Relaxed structures from a DFT study of Si on Hf's site in a stack of monoclinic HfO2(001) between TaN(001) electrodes

They can include metastable forms and reference structures, such as a clean host or a free molecule. Learned potentials proposed many of the starting structures, and made any amorphous part.

A periodic cell (Hf59N65O120SiTa65), relaxed in r2SCAN:
310
Lattice="11.465 0 0 0.1213 11.555 0 -0.4724 -0.1275 27.6599" pbc="T T T"
Ta 2.664 10.253 0.011
N 9.092 0.006 0.112
Ta 11.294 0.147 0.076
Ta 8.763 2.343 0.073
Ta 1.732 3.234 0.092
Ta 5.954 3.822 0.103
N 0.931 5.239 0.135
Ta 7.617 6.81 0.05
Ta 0.949 7.453 0.13
Ta 9.691 9.37 0.098
N 8.083 4.452 0.179
Ta 10.22 4.716 0.155
Ta 3.126 5.788 0.193
N 3.074 7.993 0.219
Ta 6.153 1.723 1.979
Ta 5.77 6.456 2.014
Ta 9.919 7.385 2.034
Ta 0.265 9.788 2.028
Ta 4.58 10.78 2.023
Ta 2.111 0.741 2.137
Ta 10.662 2.71 2.072
N 6.88 11.149 2.129
Ta 9.205 0.114 2.238
N 11.356 0.533 2.165
N 8.351 2.085 2.212
N 1.427 3.064 2.208
Ta 3.572 3.755 2.176
N 5.966 4.03 2.226
N 10.314 5.019 2.241
N 3.845 5.869 2.216
N 7.926 6.633 2.163
Ta 2.732 7.729 2.25
N 5.133 8.584 2.156
Ta 7.379 8.865 2.171
N 2.45 10.028 2.167
N 4.066 1.496 2.308
Ta 1.104 5.319 2.289
N 0.562 7.594 2.293
N 9.483 9.554 2.305
Ta 8.189 4.237 2.355
N 7.415 9.291 4.237
N 4.612 10.564 4.201
N 1.895 1.028 4.309
N 6.302 1.872 4.281
N 10.906 2.647 4.334
N 3.886 3.577 4.327
Ta 6.161 3.992 4.349
Ta 10.093 4.575 4.326
N 8.042 5.04 4.316
N 0.625 5.217 4.346
Ta 3.292 5.819 4.325
N 5.575 6.27 4.272
Ta 7.74 7.058 4.267
N 9.956 7.401 4.29
N 0.406 9.804 4.25
Ta 2.511 10.406 4.326
N 8.735 0.078 4.424
Ta 11.097 0.488 4.365
Ta 8.52 2.214 4.423
Ta 1.681 3.327 4.374
N 2.961 8.094 4.368
Ta 5.307 8.454 4.353
Ta 9.713 9.653 4.425
Ta 6.654 11.272 4.435
Ta 4.173 1.262 4.504
Ta 0.718 7.376 4.454
Ta 8.112 4.323 6.315
Ta 7.207 8.886 6.332
Ta 1.027 5.251 6.448
N 3.712 6.065 6.4
N 7.954 6.776 6.383
Ta 10.121 6.954 6.446
N 0.119 0.732 6.498
Ta 2.266 0.869 6.491
N 1.458 3.095 6.506
Ta 3.611 3.925 6.493
N 10.304 4.721 6.455
Ta 5.689 6.432 6.512
Ta 2.634 7.863 6.481
N 0.528 8.064 6.493
N 4.96 8.502 6.53
N 9.447 9.361 6.524
Ta 0.115 10.114 6.452
N 2.429 10.179 6.456
Ta 4.691 10.652 6.473
N 7.008 11.063 6.534
Ta 8.965 0.078 6.63
Ta 6.217 1.612 6.569
N 4.14 1.934 6.612
Ta 10.517 2.55 6.558
N 5.924 4.136 6.568
N 8.288 2.261 6.697
Ta 7.834 6.761 8.436
N 8.042 4.585 8.507
Ta 3.041 5.948 8.46
Ta 0.525 7.262 8.518
N 4.731 10.389 8.53
Ta 11.125 0.593 8.576
Ta 4.301 0.904 8.554
Ta 1.979 3.267 8.59
Ta 5.918 4.638 8.649
Ta 10.148 5.037 8.573
N 9.885 7.272 8.585
Ta 5.373 8.289 8.637
N 7.357 8.869 8.554
Ta 9.572 9.53 8.617
N 0.119 9.901 8.621
Ta 2.135 10.395 8.568
Ta 6.946 11.046 8.644
N 2.064 1.058 8.653
N 3.92 4 8.662
N 0.914 5.104 8.733
N 2.515 8.135 8.666
N 6.264 1.654 8.829
Ta 8.387 1.96 8.791
N 10.383 2.794 8.827
N 8.981 0.022 9.019
N 6.21 6.535 9.767
O 4.569 8.487 10.448
O 10.057 5.107 10.611
O 2.978 6.116 10.625
O 0.453 7.466 10.635
O 9.435 8.909 10.633
O 1.814 10.198 10.607
O 4.226 0.12 10.665
O 0.016 1.298 10.657
O 2.458 3.069 10.665
O 6.852 10.626 10.652
Hf 2.429 8.133 10.818
Hf 10.547 3.155 11.068
O 6.617 4.504 11.206
Si 6.517 6.153 11.418
Hf 3.409 1.606 11.613
Hf 10.088 6.996 11.64
Hf 5.049 10.032 11.608
Hf 7.196 2.645 11.823
Hf 8.432 10.11 11.831
Hf 2.542 4.696 11.945
O 7.924 6.829 11.937
Hf 0.56 11.312 11.861
O 5.242 2.214 12.18
O 0.556 4.254 12.23
O 10.006 11.238 12.196
O 3.337 9.008 12.413
O 2.186 0.409 12.749
O 9.203 2.792 12.652
O 5.705 6.857 12.776
O 6.692 9.516 12.886
O 7.578 0.534 13.013
O 4.294 4.847 12.978
O 9.847 5.455 13.202
O 9.192 8.537 13.247
O 0.848 9.741 13.191
O 2.957 2.809 13.259
O 2.166 6.086 13.447
O -0.045 1.193 13.53
O 4.634 10.883 13.464
O 6.948 3.49 13.689
Hf 7.312 7.728 13.873
Hf 9.436 0.88 13.971
Hf 0.239 5.515 14.002
Hf 2.735 10.065 14.038
Hf 4.894 3.206 14.107
Hf 4.081 6.425 14.321
Hf 8.713 4.229 14.407
Hf 10.977 8.779 14.381
Hf 6.41 11.151 14.444
Hf 1.611 1.838 14.473
O 7.771 6.013 14.816
O 10.007 10.637 14.782
O 5.428 1.404 14.907
O 0.806 3.678 14.879
O 3.267 8.298 14.852
O 2.596 0.197 15.414
O 9.53 2.49 15.372
O 5.021 4.821 15.445
O 0.392 7.121 15.38
O 7.321 9.412 15.359
O 5.752 7.37 15.533
O 7.95 0.456 15.674
O 10.316 5.036 15.727
O 1.24 9.644 15.694
O 3.458 2.754 15.78
O 2.975 6.1 16.125
O 9.864 8.465 16.182
O 5.294 10.76 16.197
O 0.647 1.549 16.31
O 7.611 3.904 16.291
Hf 6.644 5.682 16.606
Hf 2.111 7.948 16.582
Hf 8.984 10.305 16.586
Hf 4.316 1.058 16.666
Hf -0.242 3.367 16.667
Hf 10.369 6.688 17.026
Hf 5.845 8.967 16.976
Hf 1.28 11.272 17.047
Hf 8.031 2.082 17.056
Hf 3.488 4.387 17.088
O 8.369 6.386 17.426
O 3.838 8.627 17.442
O 10.727 11.038 17.384
O 6.044 1.71 17.529
O 1.494 4.022 17.515
O 3.03 0.034 18.021
O 9.925 2.332 18.045
O 0.796 6.956 17.974
O 7.699 9.271 17.954
O 5.387 4.661 18.064
O 1.555 9.408 18.239
O 8.332 0.194 18.266
O 10.671 4.787 18.318
O 6.101 7.116 18.28
O 3.792 2.517 18.402
O 5.452 10.084 18.82
O 7.678 3.094 18.935
O 3.107 5.474 18.864
O 10.004 7.627 18.889
O 0.787 0.749 18.96
Hf 10.24 0.455 19.233
Hf 8.002 7.389 19.234
Hf 3.458 9.725 19.186
Hf 5.675 2.804 19.34
Hf 1.09 5.128 19.281
Hf 0.286 8.394 19.601
Hf 7.159 10.779 19.599
Hf 2.489 1.554 19.733
Hf 9.425 3.782 19.692
Hf 4.847 6.084 19.705
O 10.612 10.083 19.849
O 8.473 5.576 20.097
O 4.006 7.935 20.089
O 6.223 1.064 20.227
O 1.599 3.391 20.219
O 8.012 9.087 20.502
O 1.204 6.764 20.554
O 3.54 11.411 20.606
O 10.312 2.108 20.693
O 5.729 4.422 20.707
O 1.981 9.332 20.755
O 8.734 0.072 20.866
O 11.005 4.704 20.928
O 6.541 6.96 20.994
O 4.221 2.415 21.09
O 3.654 5.727 21.504
O 10.723 8.087 21.54
O 6.106 10.496 21.475
O 1.534 1.294 21.573
O 8.294 3.413 21.653
Hf 2.774 7.585 21.773
Hf 9.728 9.824 21.753
Hf 0.446 3.034 21.949
Hf 7.421 5.22 21.907
Hf 5.134 0.773 22.032
O 0.049 10.84 22.145
Hf 2.137 10.95 22.12
Hf 6.463 8.699 22.158
Hf 8.737 1.539 22.272
Hf 10.856 6.248 22.447
Hf 4.241 4.096 22.499
O 4.535 8.132 22.762
O 8.911 5.999 22.979
O 8.316 8.881 22.994
O 6.849 1.325 23.097
O 2.275 3.39 23.087
O 1.512 6.664 23.209
O 2.294 9.087 23.247
O 3.999 11.161 23.204
O 5.94 5.034 23.3
O 10.454 1.988 23.377
O 0.003 4.471 23.409
O 9.187 11.268 23.441
O 4.556 2.2 23.741
Hf -0.376 -0.089 24.096
O 1.585 0.411 24.061
O 6.152 9.45 24.079
O 10.834 7.056 24.336
O 3.602 5.056 24.369
Hf 4.102 9.373 24.395
O -0.293 9.599 24.492
Hf 1.608 5.005 24.57
Hf 7.948 10.111 24.642
Hf 2.72 1.872 24.701
Hf 1.076 8.247 24.717
Hf 6.128 1.845 25.216
Hf 5.319 5.789 25.31
Hf 10.188 2.747 25.509
O 1.228 3.113 25.532
Hf 9.221 6.71 25.454
O 8.216 2.256 25.574
O 7.22 6.442 25.565
O 4.57 7.765 25.552
O 6.755 11.406 25.62
O 5.738 3.797 25.721
O 9.811 4.74 25.691
O 8.918 8.831 25.72
O 2.417 9.542 25.663
O 10.619 0.68 25.811
O 1.512 6.548 25.913
N -0.002 9.435 27.427
N 6.066 1.656 27.462
N 5.014 5.885 27.49
N 4.301 10.46 27.452
N 1.53 0.799 27.611
Ta 3.778 1.216 27.595
N 10.511 2.535 27.58
N 3.362 3.463 27.647
N 9.468 6.877 27.554
Ta 4.797 8.121 27.64
N 6.861 8.909 27.648
Ta 6.245 11.088 27.652

A periodic cell (Hf59N65O120SiTa65), relaxed in r2SCAN:
310
Lattice="11.465 0 0 0.1213 11.555 0 -0.4724 -0.1275 27.6599" pbc="T T T"
Ta 7.634 6.784 0.036
N 7.356 8.981 0.042
Ta 2.715 10.25 0.022
Ta 6.766 11.209 0.003
Ta 11.29 0.119 0.066
Ta 8.762 2.26 0.091
Ta 1.773 3.193 0.072
Ta 6.011 3.823 0.082
N 8.16 4.438 0.132
N 0.964 5.203 0.104
Ta 0.93 7.422 0.135
Ta 9.763 9.392 0.083
N 9.182 11.552 0.084
Ta 10.272 4.802 0.155
Ta 3.128 5.751 0.193
N 3.063 7.955 0.232
Ta 6.197 1.667 1.965
Ta 10.69 2.722 2.05
Ta 5.814 6.406 2.002
Ta 10.049 7.348 2.041
Ta 4.603 10.746 2.019
Ta 2.137 0.722 2.118
N 8.003 6.692 2.144
N 5.077 8.531 2.15
Ta 0.285 9.768 2.062
N 11.362 0.563 2.156
N 8.421 2.006 2.211
N 1.462 3.048 2.182
Ta 3.615 3.7 2.155
N 6.033 3.979 2.196
N 10.379 5.05 2.226
N 3.895 5.81 2.201
Ta 7.292 8.831 2.221
N 2.465 10.03 2.176
N 6.902 11.107 2.152
Ta 9.38 11.539 2.222
N 4.105 1.454 2.293
Ta 8.267 4.202 2.295
Ta 1.16 5.306 2.267
N 0.682 7.619 2.298
Ta 2.828 7.686 2.271
N 9.434 9.441 2.252
N 6.368 1.82 4.247
N 8.095 4.993 4.24
N 0.455 9.749 4.238
N 4.663 10.519 4.207
N 1.972 0.997 4.297
N 10.943 2.593 4.298
Ta 1.774 3.33 4.339
N 3.971 3.52 4.318
Ta 6.246 3.924 4.307
Ta 10.161 4.536 4.305
N 0.654 5.184 4.315
Ta 3.409 5.773 4.328
N 5.607 6.208 4.326
Ta 7.76 7.001 4.275
N 9.992 7.341 4.286
Ta 5.344 8.42 4.315
N 7.473 9.229 4.277
N 8.795 0.015 4.391
Ta 11.177 0.447 4.382
Ta 8.588 2.152 4.39
Ta 0.807 7.349 4.437
N 3.015 8.065 4.39
Ta 9.754 9.553 4.4
Ta 2.543 10.368 4.351
Ta 4.247 1.211 4.49
Ta 6.72 11.235 4.467
Ta 8.181 4.338 6.256
Ta 7.252 8.757 6.333
N 10.444 4.664 6.409
Ta 1.279 5.283 6.365
N 7.968 6.67 6.412
Ta 0.135 10.095 6.407
N 0.253 0.739 6.5
Ta 2.364 0.843 6.498
Ta 6.362 1.583 6.542
Ta 10.565 2.504 6.513
N 1.673 3.122 6.454
Ta 3.844 3.845 6.492
N 6.046 4.022 6.518
Ta 10.204 6.865 6.468
Ta 2.7 7.845 6.508
N 0.567 8.03 6.466
N 5.003 8.443 6.506
N 9.489 9.297 6.51
N 2.47 10.159 6.473
Ta 4.759 10.621 6.478
Ta 8.986 0.002 6.59
N 4.268 1.858 6.59
N 3.476 5.952 6.579
Ta 5.714 6.307 6.565
N 7.034 10.938 6.567
N 8.406 2.256 6.678
N 8.205 4.547 8.443
Ta 11.189 0.546 8.53
Ta 10.161 4.91 8.496
Ta 0.685 7.18 8.455
N 7.344 8.809 8.54
N 4.711 10.366 8.543
Ta 4.418 0.914 8.58
Ta 2.098 3.268 8.563
N 1.309 5.193 8.58
Ta 7.752 6.724 8.583
N 9.97 7.166 8.566
Ta 9.707 9.48 8.59
N 0.23 9.879 8.552
Ta 2.28 10.421 8.578
N 2.179 1.067 8.668
N 4.062 3.781 8.715
Ta 6.059 4.355 8.694
Ta 3.696 5.916 8.725
N 2.683 8.059 8.678
Ta 5.324 8.267 8.652
Ta 6.939 11.009 8.667
N 6.403 1.683 8.833
Ta 8.523 1.866 8.751
N 10.551 2.759 8.758
N 9.148 11.459 8.965
N 5.816 6.295 9.629
O 10.33 5.008 10.496
O 4.64 8.489 10.52
O 0.057 1.253 10.612
O 8.143 6.59 10.616
O 0.55 7.396 10.584
O 9.602 8.935 10.597
O 1.779 10.213 10.565
O 6.889 10.551 10.643
O 4.289 0.073 10.741
O 2.428 3.121 10.661
O 3.078 6.118 10.696
O 6.701 4.264 10.812
Hf 2.48 8.151 10.824
Hf 10.621 3.082 11.098
Si 6.679 5.979 11.269
Hf 10.127 6.967 11.415
Hf 3.407 1.609 11.567
Hf 7.219 2.51 11.782
Hf 5.08 9.975 11.758
Hf 8.492 10.065 11.811
Hf 0.558 11.307 11.876
Hf 2.562 4.701 12.023
O 5.208 2.245 12.155
O 9.981 11.291 12.164
O 0.558 4.216 12.291
O 3.203 9.179 12.379
O 9.208 2.801 12.609
O 2.171 0.458 12.751
O 7.54 0.665 13.006
O 4.351 4.99 12.991
O 6.805 9.699 12.956
O 9.756 5.504 13.081
O 9.052 8.381 13.085
O 2.968 2.876 13.225
O 0.747 9.756 13.207
O 5.195 7.69 13.319
O -0.069 1.23 13.514
O 6.912 3.556 13.544
O 2.1 6.097 13.463
O 4.604 10.853 13.582
Hf 9.404 0.932 13.957
Hf 0.148 5.538 13.956
Hf 7.006 7.801 13.985
Hf 4.893 3.288 14.073
Hf 2.653 10.112 14.075
Hf 8.611 4.323 14.345
Hf 10.83 8.756 14.307
Hf 3.988 6.519 14.392
Hf 1.596 1.908 14.47
Hf 6.384 11.224 14.489
O 9.832 10.601 14.692
O 7.638 6.054 14.816
O 5.394 1.489 14.915
O 0.771 3.735 14.888
O 3.098 8.353 14.893
O 9.464 2.552 15.328
O 2.542 0.249 15.426
O 0.295 7.161 15.353
O 7.199 9.445 15.421
O 4.941 4.844 15.49
O 7.92 0.496 15.683
O 10.234 5.083 15.672
O 1.116 9.719 15.708
O 3.368 2.793 15.768
O 5.692 7.365 15.782
O 9.758 8.478 16.145
O 7.523 3.913 16.231
O 2.884 6.172 16.221
O 0.567 1.588 16.273
O 5.271 10.846 16.26
Hf 11.15 3.41 16.632
Hf 1.998 8.016 16.605
Hf 8.914 10.319 16.583
Hf 4.256 1.119 16.671
Hf 6.579 5.692 16.664
Hf 7.971 2.129 17.038
Hf 10.294 6.719 17.012
Hf 5.77 9.024 17.047
Hf 1.21 11.324 17.038
Hf 3.417 4.43 17.087
O 10.647 11.081 17.353
O 5.99 1.765 17.537
O 1.42 4.046 17.517
O 8.313 6.386 17.46
O 3.748 8.702 17.457
O 2.965 0.076 18.036
O 9.86 2.368 18.026
O 0.713 6.984 17.984
O 7.648 9.312 17.988
O 5.317 4.691 18.098
O 8.263 0.233 18.273
O 10.6 4.821 18.299
O 1.467 9.455 18.254
O 3.735 2.546 18.402
O 6.06 7.146 18.384
O 0.715 0.797 18.944
O 7.621 3.16 18.922
O 3.045 5.479 18.902
O 9.94 7.692 18.864
O 5.386 10.107 18.884
Hf 10.172 0.493 19.212
Hf 3.383 9.761 19.2
Hf 5.62 2.839 19.341
Hf 1.031 5.149 19.273
Hf 7.952 7.414 19.264
Hf 0.217 8.421 19.603
Hf 7.111 10.812 19.612
Hf 2.432 1.572 19.724
Hf 9.374 3.812 19.683
Hf 4.79 6.104 19.73
O 10.566 10.13 19.852
O 8.453 5.614 20.133
O 3.934 7.954 20.093
O 6.181 1.101 20.234
O 1.545 3.406 20.215
O 7.958 9.117 20.523
O 1.13 6.784 20.575
O 3.495 11.441 20.624
O 10.256 2.133 20.682
O 5.689 4.444 20.734
O 1.923 9.359 20.765
O 8.684 0.099 20.871
O 10.962 4.719 20.924
O 6.508 6.978 21.045
O 4.166 2.44 21.086
O 3.611 5.755 21.533
O 10.646 8.107 21.525
O 6.076 10.534 21.504
O 1.461 1.297 21.565
O 8.252 3.433 21.658
Hf 9.675 9.855 21.745
Hf 2.726 7.61 21.774
Hf 0.409 3.049 21.938
Hf 7.398 5.247 21.93
Hf 5.086 0.798 22.027
Hf 2.095 10.968 22.134
Hf 6.427 8.725 22.169
O 0.01 10.811 22.186
Hf 8.699 1.565 22.269
Hf 10.851 6.274 22.424
Hf 4.213 4.114 22.493
O 4.493 8.167 22.76
O 8.899 6.004 23.015
O 8.289 8.887 23.005
O 6.819 1.344 23.098
O 2.243 3.4 23.075
O 1.48 6.666 23.211
O 3.961 11.189 23.227
O 5.91 5.05 23.312
O 2.254 9.103 23.257
O 10.422 2.002 23.373
O -0.036 4.482 23.416
O 9.158 11.28 23.45
O 4.538 2.221 23.729
Hf 11.051 -0.078 24.116
O 1.546 0.425 24.061
O 6.128 9.452 24.097
O 10.805 7.128 24.297
O 3.579 5.05 24.383
Hf 4.083 9.384 24.401
Hf 1.587 5.005 24.561
O -0.291 9.645 24.619
Hf 7.927 10.115 24.645
Hf 2.711 1.868 24.687
Hf 1.061 8.264 24.735
Hf 6.129 1.848 25.184
Hf 5.306 5.789 25.303
Hf 9.197 6.727 25.387
Hf 10.177 2.787 25.454
O 1.225 3.108 25.519
O 7.205 6.45 25.544
O 8.227 2.266 25.56
O 4.565 7.763 25.558
O 6.748 11.416 25.609
O 5.759 3.795 25.707
O 9.803 4.771 25.68
O 8.893 8.838 25.733
O 2.428 9.533 25.676
O 10.637 0.743 25.831
O 1.46 6.551 25.902
N 6.068 1.65 27.436
N 4.348 10.45 27.443
N 10.452 2.643 27.533
N 5.035 5.861 27.483
N 9.522 6.912 27.504
N 0.063 9.442 27.468
N 1.536 0.795 27.605
Ta 3.799 1.212 27.584
N 3.41 3.452 27.632
Ta 4.816 8.084 27.645

A periodic cell (Hf60N65O120Ta65), relaxed in r2SCAN:
310
Lattice="11.465 0 0 0.1213 11.555 0 -0.4724 -0.1275 27.6599" pbc="T T T"
N 3.841 3.503 0.035
N 0.936 5.154 0.05
N 7.35 8.966 0.008
Ta 6.753 11.026 0.019
Ta 11.37 0.205 0.087
Ta 8.681 2.243 0.073
Ta 1.728 3.222 0.105
Ta 6.037 3.749 0.135
Ta 10.155 4.682 0.144
Ta 7.569 6.82 0.058
Ta 0.945 7.278 0.124
Ta 9.804 9.4 0.075
N 9.213 11.509 0.068
N 8.073 4.418 0.151
Ta 3.155 5.711 0.19
N 3.012 7.92 0.178
Ta 4.671 10.776 1.941
Ta 6.203 1.705 1.998
Ta 5.77 6.406 2.008
Ta 0.281 9.804 2.03
Ta 10.628 2.725 2.064
Ta 10.051 7.296 2.075
N 4.98 8.533 2.111
N 2.493 10.06 2.084
N 11.325 0.603 2.185
Ta 2.091 0.743 2.197
N 8.46 1.976 2.213
N 1.411 3.033 2.203
Ta 3.579 3.703 2.212
N 10.333 5.031 2.22
Ta 1.092 5.288 2.228
N 3.845 5.817 2.168
N 7.965 6.697 2.175
N 0.689 7.656 2.228
Ta 2.849 7.719 2.237
Ta 7.204 8.837 2.242
N 9.387 9.341 2.19
N 6.961 11.112 2.162
Ta 9.38 11.441 2.195
N 4.091 1.479 2.316
N 5.959 4.019 2.255
Ta 8.195 4.221 2.349
Ta 5.3 8.439 4.244
N 0.47 9.62 4.195
N 4.672 10.576 4.166
N 6.301 1.779 4.274
N 10.78 2.548 4.34
Ta 1.685 3.363 4.33
Ta 10.084 4.57 4.311
N 8.006 4.988 4.337
N 0.575 5.217 4.311
Ta 3.368 5.803 4.264
N 5.571 6.24 4.327
Ta 7.686 6.99 4.305
N 9.947 7.267 4.287
Ta 0.887 7.355 4.321
N 7.485 9.205 4.309
Ta 9.757 9.479 4.334
Ta 2.538 10.383 4.276
N 8.927 0.02 4.41
Ta 11.259 0.367 4.391
N 1.926 1.104 4.377
Ta 8.528 2.176 4.368
N 3.885 3.547 4.355
Ta 6.196 3.89 4.351
N 3.001 8.091 4.403
Ta 4.17 1.196 4.515
Ta 6.727 11.19 4.476
Ta 1.327 5.406 6.318
Ta 0.151 9.945 6.341
N 1.437 3.141 6.448
Ta 8.203 4.271 6.351
N 10.402 4.947 6.377
N 0.766 7.672 6.419
N 5.006 8.546 6.411
Ta 7.194 8.785 6.384
N 2.453 10.151 6.428
Ta 2.221 0.803 6.539
Ta 3.658 3.836 6.501
N 5.968 4.031 6.511
N 3.451 5.985 6.461
N 7.891 6.662 6.481
Ta 10.09 7.039 6.516
N 9.474 9.231 6.467
Ta 4.696 10.677 6.48
N 7.066 11.013 6.533
N 11.341 0.671 6.573
Ta 6.301 1.599 6.557
N 4.132 1.857 6.593
N 8.493 2.055 6.579
Ta 10.572 2.805 6.611
Ta 5.63 6.351 6.559
Ta 2.968 8.009 6.718
Ta 9.275 11.485 6.651
N 8.158 4.564 8.482
Ta 10.245 5.038 8.515
Ta 0.509 7.338 8.528
N 7.367 8.859 8.541
N 0.215 9.783 8.535
Ta -0.094 0.449 8.624
Ta 4.352 0.946 8.572
Ta 1.92 3.391 8.559
Ta 5.941 4.335 8.64
N 1.21 5.345 8.592
N 9.786 7.204 8.632
Ta 9.599 9.459 8.588
Ta 2.28 10.401 8.595
N 4.781 10.431 8.594
Ta 7.052 11.079 8.633
N 2.122 1.123 8.673
Ta 8.457 1.944 8.714
N 3.912 3.863 8.65
Ta 3.535 6.044 8.652
Ta 7.608 6.692 8.656
Ta 5.281 8.324 8.652
N 6.332 1.749 8.835
N 10.642 2.84 8.757
N 9.148 0.022 8.94
N 2.689 8.182 8.872
N 5.546 6.269 9.414
O 10.193 5.086 10.545
O 0.063 1.272 10.632
O 0.353 7.487 10.628
O 9.504 8.969 10.643
O 1.692 10.293 10.633
O 4.219 0.119 10.694
O 2.413 3.173 10.652
O 5.317 8.324 10.717
O 6.944 10.778 10.673
O 6.44 4.181 10.778
O 3.064 6.257 10.783
O 7.851 6.699 10.948
Hf 2.201 8.23 10.883
Hf 10.526 3.117 10.956
Hf 5.972 6.146 11.392
Hf 3.412 1.669 11.54
Hf 9.955 6.981 11.49
Hf 5.158 10.062 11.639
Hf 7.219 2.565 11.733
Hf 8.472 10.143 11.823
Hf 2.533 4.738 11.976
Hf 0.555 11.393 11.959
O 5.226 2.184 12.203
O 9.994 11.32 12.21
O 0.56 4.362 12.253
O 3.371 9.123 12.292
O 9.208 2.812 12.613
O 2.223 0.526 12.775
O 4.528 5.048 12.765
O 7.56 0.689 13.041
O 6.801 9.693 12.975
O 9.744 5.532 13.124
O 3.001 2.985 13.22
O 5.681 7.27 13.183
O 9.08 8.415 13.177
O 0.871 9.729 13.166
O 6.925 3.666 13.483
O 4.663 10.889 13.523
O -0.027 1.229 13.589
O 2.231 6.017 13.574
Hf 0.175 5.56 13.943
Hf 9.427 0.954 13.981
Hf 4.931 3.285 14.032
Hf 2.769 10.127 14.015
Hf 7.267 7.944 14.18
Hf 10.94 8.775 14.319
Hf 8.657 4.302 14.35
Hf 4.089 6.533 14.371
Hf 1.661 1.936 14.485
Hf 6.412 11.283 14.476
O 9.908 10.623 14.718
O 7.732 6.088 14.818
O 3.273 8.376 14.843
O 5.454 1.544 14.922
O 0.788 3.735 14.87
O 9.507 2.574 15.347
O 2.609 0.248 15.41
O 4.981 4.889 15.391
O 0.375 7.183 15.359
O 7.257 9.544 15.465
O 7.977 0.519 15.694
O 10.285 5.098 15.669
O 1.221 9.712 15.671
O 3.418 2.814 15.754
O 5.772 7.443 15.762
O 9.761 8.465 16.107
O 7.531 3.921 16.206
O 3.012 6.22 16.211
O 5.295 10.875 16.245
O 0.657 1.611 16.301
Hf 11.195 3.421 16.634
Hf 2.069 8.025 16.589
Hf 8.985 10.352 16.603
Hf 4.288 1.14 16.683
Hf 6.623 5.716 16.651
Hf 10.341 6.726 17.005
Hf 1.276 11.327 17.031
Hf 8.011 2.147 17.055
Hf 3.455 4.45 17.075
Hf 5.801 9.076 17.082
O 10.719 11.082 17.355
O 6.032 1.756 17.543
O 1.466 4.09 17.485
O 8.347 6.381 17.455
O 3.797 8.723 17.456
O 3.014 0.087 18.032
O 9.904 2.377 18.027
O 5.354 4.703 18.049
O 0.766 7.005 17.95
O 7.693 9.33 17.995
O 1.515 9.46 18.237
O 8.321 0.243 18.279
O 10.641 4.831 18.293
O 3.77 2.557 18.392
O 6.098 7.156 18.373
O 9.977 7.684 18.848
O 0.765 0.779 18.948
O 7.652 3.178 18.909
O 3.086 5.473 18.888
O 5.422 10.126 18.895
Hf 10.225 0.487 19.235
Hf 3.412 9.764 19.218
Hf 5.653 2.832 19.344
Hf 1.068 5.153 19.273
Hf 7.988 7.408 19.271
Hf 0.255 8.421 19.592
Hf 7.162 10.816 19.631
Hf 2.47 1.577 19.735
Hf 9.408 3.817 19.688
Hf 4.819 6.113 19.725
O 10.58 10.112 19.842
O 8.484 5.617 20.141
O 3.962 7.958 20.089
O 6.218 1.105 20.244
O 1.557 3.399 20.194
O 1.192 6.796 20.517
O 7.987 9.103 20.524
O 3.518 11.43 20.622
O 10.281 2.129 20.674
O 5.705 4.442 20.701
O 1.942 9.355 20.758
O 8.715 0.083 20.876
O 10.99 4.723 20.916
O 6.517 6.965 21.041
O 4.187 2.43 21.081
O 3.635 5.748 21.524
O 10.675 8.077 21.52
O 6.11 10.529 21.509
O 1.498 1.296 21.564
O 8.265 3.419 21.638
Hf 2.733 7.596 21.779
Hf 9.699 9.825 21.761
Hf 0.413 3.035 21.935
Hf 7.379 5.218 21.928
Hf 5.096 0.783 22.043
O 0.019 10.839 22.14
Hf 2.108 10.956 22.134
Hf 6.425 8.711 22.177
Hf 8.69 1.547 22.279
Hf 4.201 4.098 22.504
Hf 10.792 6.244 22.452
O 4.489 8.169 22.755
O 8.859 5.983 23.023
O 8.294 8.867 23.001
O 6.815 1.33 23.107
O 2.23 3.399 23.051
O 1.447 6.647 23.177
O 3.974 11.151 23.214
O 5.908 4.995 23.314
O 2.251 9.08 23.255
O 10.412 1.976 23.37
O -0.064 4.453 23.4
O 9.145 11.262 23.446
O 4.511 2.18 23.74
Hf 11.048 -0.106 24.091
O 1.547 0.392 24.056
O 6.132 9.385 24.108
O 10.776 7.044 24.336
O 3.564 5.03 24.369
Hf 4.069 9.364 24.432
Hf 1.563 4.962 24.534
O 11.114 9.577 24.466
Hf 2.703 1.828 24.715
Hf 1.021 8.214 24.705
Hf 7.929 10.079 24.653
Hf 6.094 1.785 25.232
Hf 5.278 5.735 25.344
Hf 9.162 6.673 25.443
Hf 10.128 2.715 25.504
O 1.233 3.081 25.527
O 4.506 7.722 25.547
O 8.172 2.193 25.564
O 7.164 6.426 25.571
O 6.688 11.331 25.611
O 5.685 3.73 25.73
O 9.746 4.705 25.678
O 8.896 8.797 25.738
O 2.331 9.512 25.653
O 10.627 0.678 25.807
O 1.464 6.494 25.86
N 4.269 10.374 27.348
N 0 9.415 27.429
N 5.995 1.513 27.456
N 5.009 5.841 27.507
N 9.493 6.863 27.542
N 1.527 0.777 27.602
Ta 3.716 1.094 27.616
N 10.447 2.511 27.575
Ta 4.734 8.137 27.634
Ta 2.065 10.118 27.606
